Relaxed structures: R-3m KLuS2(10-14) on Pm-3m BaSnO3(100)

1 cell of KLuS2(10-14) on 2 of BaSnO3(100), with [1-210] along [010]; the film is strained by +5.0% and −3.6% in the plane and +0.2% along its normal. The learned potential PET-MAD placed the film on the substrate, for up to three pairs of terminations. DFT then relaxed up to 6 Å on each side of the interface, with the rest of the substrate held and the rest of the film rigid, and the same atoms of each slab alone.

The interface (10 Ba, 7 K, 7 Lu, 30 O, 14 S and 10 Sn atoms), relaxed in r2SCAN+rVV10:
78
Lattice="4.1233 0 0 0 8.2465 0 0 0 51.84" pbc="T T F"
O 2.059 2.06 6.745
O 2.059 6.183 6.745
Ba 0.001 4.122 6.869
Ba 0.001 8.245 6.869
O 0 2.06 8.805
Sn 2.061 2.059 8.784
O 2.062 4.122 8.806
O 0 6.183 8.805
Sn 2.061 6.183 8.784
O 2.062 8.245 8.806
O 2.061 2.062 10.855
Ba 4.121 4.12 10.884
O 2.061 6.185 10.855
Ba 4.121 8.244 10.884
O 2.062 0 12.918
O 0 2.062 12.918
Sn 2.062 2.062 12.918
O 2.062 4.123 12.918
O 0 6.185 12.918
Sn 2.062 6.185 12.918
Ba 0 0 14.98
O 2.062 2.062 14.98
Ba 0 4.123 14.98
O 2.062 6.185 14.98
O 2.062 0 17.041
O 0 2.062 17.041
Sn 2.062 2.062 17.041
O 2.062 4.123 17.041
O 0 6.185 17.041
Sn 2.062 6.185 17.041
Ba 0 0 19.103
O 2.062 2.062 19.103
Ba 0 4.123 19.103
O 2.062 6.185 19.103
O 2.062 4.123 21.149
O 2.062 0.001 21.163
O 0 2.048 21.166
Sn 2.062 2.062 21.164
O 0 6.202 21.164
Sn 2.062 6.186 21.163
Ba 0 0.004 23.208
O 2.062 2.068 23.225
Ba 0 4.125 23.204
O 2.062 6.175 23.222
O 2.062 8.233 25.156
Sn 2.062 2.037 25.294
O 0 2.341 25.317
O 2.062 4.142 25.332
Sn 2.062 6.206 25.293
O 0 5.92 25.377
Lu 0.001 4.098 26.974
K 0.001 8.226 27.515
S 2.062 2.335 27.689
S 2.062 5.893 27.757
S 0.001 4.068 30.073
Lu 2.063 5.74 30.464
K 2.063 1.692 30.572
S 0.001 7.559 30.67
S 2.063 5.656 33.108
K 0.002 3.333 33.325
Lu 0.001 7.458 33.325
S 2.061 1.011 33.544
S 0.002 7.396 35.997
Lu 2.062 0.951 36.215
K 2.063 5.072 36.214
S 0 2.75 36.433
S 2.063 0.888 38.886
Lu 0.001 2.69 39.103
K 0.002 6.811 39.103
S 2.061 4.489 39.322
S 0.002 2.628 41.8
K 2.064 0.323 42.012
Lu 2.062 4.383 42.004
S 0 6.21 42.098
S 2.066 4.45 44.671
Lu 4.122 6.293 44.654
K 0.004 2.079 45.073
S 2.062 7.915 45.083

The strained slab of R-3m KLuS2(10-14) alone (7 K, 7 Lu and 14 S atoms), relaxed in r2SCAN+rVV10:
28
Lattice="4.1233 0 0 0 8.2465 0 0 0 32" pbc="T T F"
S 2.066 2.258 7.134
K 0.005 8.075 7.117
S 2.066 5.699 7.547
Lu 0.004 3.88 7.566
S 0.004 3.949 10.11
K 2.066 1.577 10.213
Lu 2.066 5.761 10.22
S 0.004 7.502 10.421
S 2.066 5.649 12.895
K 0.004 3.325 13.112
Lu 0.004 7.451 13.112
S 2.064 1.004 13.331
S 0.005 7.388 15.784
Lu 2.065 0.944 16.001
K 2.066 5.064 16.001
S 0.003 2.743 16.22
S 2.066 0.881 18.673
Lu 0.004 2.683 18.89
K 0.004 6.804 18.89
S 2.064 4.482 19.109
S 0.004 2.621 21.586
K 2.067 0.316 21.799
Lu 2.064 4.376 21.791
S 0.003 6.203 21.885
Lu 0.001 6.286 24.441
S 2.068 4.443 24.458
K 0.007 2.072 24.86
S 2.064 7.908 24.87

The interface (10 Ba, 7 K, 7 Lu, 30 O, 14 S and 10 Sn atoms), relaxed in r2SCAN+rVV10:
78
Lattice="4.1233 0 0 0 8.2465 0 0 0 51.84" pbc="T T F"
Sn 2.06 2.06 6.58
O 4.122 2.059 6.562
O 2.064 4.122 6.562
Sn 2.06 6.184 6.58
O 4.122 6.182 6.562
O 2.064 8.245 6.562
O 2.062 2.061 8.606
Ba 4.122 4.12 8.553
O 2.062 6.184 8.606
Ba 4.122 8.243 8.553
O 0.001 2.061 10.662
Sn 2.062 2.06 10.668
O 2.064 4.122 10.663
O 0.001 6.184 10.662
Sn 2.062 6.183 10.668
O 2.064 8.245 10.663
Ba 0 0 12.723
O 2.062 2.062 12.723
Ba 0 4.123 12.723
O 2.062 6.185 12.723
O 2.062 0 14.785
O 0 2.062 14.785
Sn 2.062 2.062 14.785
O 2.062 4.123 14.785
O 0 6.185 14.785
Sn 2.062 6.185 14.785
Ba 0 0 16.846
O 2.062 2.062 16.846
Ba 0 4.123 16.846
O 2.062 6.185 16.846
O 2.062 0 18.908
O 0 2.062 18.908
Sn 2.062 2.062 18.908
O 2.062 4.123 18.908
O 0 6.185 18.908
Sn 2.062 6.185 18.908
Ba 0 0.018 20.941
Ba 0 4.106 20.944
O 2.062 2.064 20.989
O 2.062 6.187 20.955
O 0 6.173 22.913
O 2.062 0.031 23.002
O 2.062 4.098 23.009
Sn 2.062 6.181 22.998
O 0 2.072 23.098
Sn 2.062 2.069 23.104
Ba 0.001 4.204 24.927
Ba 0.001 8.167 24.876
O 2.062 6.178 25.012
O 2.063 2.092 25.3
Lu 2.063 2.033 27.561
S 0.002 0.335 27.768
K 2.063 6.216 27.796
S 0.002 3.853 27.912
S 2.064 2.062 30.349
Lu 0.003 3.767 30.625
K 0.003 7.953 30.718
S 2.064 5.568 30.853
S 0.003 3.679 33.294
K 2.064 1.355 33.511
Lu 2.064 5.481 33.512
S 0.001 7.28 33.73
S 2.065 5.418 36.184
K 0.003 3.094 36.4
Lu 0.002 7.22 36.401
S 2.063 0.772 36.619
S 0.003 7.157 39.072
Lu 2.064 0.712 39.29
K 2.064 4.833 39.289
S 0.001 2.512 39.508
S 2.065 0.65 41.986
Lu 0.001 2.405 42.19
K 0.004 6.592 42.198
S 2.063 4.232 42.284
Lu 2.061 4.315 44.841
S 0.005 2.473 44.857
K 2.067 0.101 45.26
S 0.001 5.937 45.269
